Relaxed structures: LiAlH4

The amount of O in strained LiAlH4 was varied, by putting it in place of one H atom (1-fold site) in cells of 48, 24 and 12 atoms. In each cell the atoms and the lattice normal to the strained plane relaxed.

O substituting for H (1-fold site) in LiAlH4 (Cmm2), under +0.75% of biaxial strain in the (110) plane, 6.25% O, relaxed in PBEsol (VASP):
24
Lattice="-4.2739 0 -5.5945 -3.7955 0 5.26 4.0347 5.7076 0.1672" pbc="T T T"
H -3.681 0 -3.933
H -1.216 3.809 -3.108
Li -2.284 0 -2.82
Li -4.946 0 -2.413
H -3.059 2.906 -2.296
H -0.944 1.291 -2.187
H -6.64 0 -1.206
O -3.389 0 -1.171
Li -2.401 1.724 -0.954
Li 1.634 3.984 -0.787
Al -7.965 0 -0.246
H -4.879 4.376 -0.161
H -0.845 1.331 0.006
Al -3.981 0 0.464
H -3.132 2.41 0.674
H 0.903 3.297 0.841
H -5.122 1.222 0.889
H -1.087 4.486 1.056
H -2.918 0 1.7
Al -4.068 2.487 2.06
Al -0.033 3.22 2.228
H -0.977 1.899 2.319
H -2.82 2.802 3.131
H -0.704 4.417 3.24

O substituting for H (1-fold site) in LiAlH4 (Cmm2), under +0.75% of biaxial strain in the (110) plane, 12.5% O, relaxed in PBEsol (VASP):
12
Lattice="0.199 -0.0923 5.3173 -4.1191 2.8967 -2.865 -4.1191 -2.8109 -2.7679" pbc="T T T"
H -5.224 -1.252 -2.88
H -5.106 2.077 -2.293
H -2.778 0.049 -0.976
H -5.218 -1.153 -0.419
Li -3.145 -1.761 -0.306
H -4.801 -0.759 0.153
H -6.775 0.597 0.336
Al -2.643 0.844 0.507
O -3.728 2.302 0.541
H -3.151 -0.567 1.44
Al -3.964 -2.649 2.241
Li -1.443 -0.779 2.551
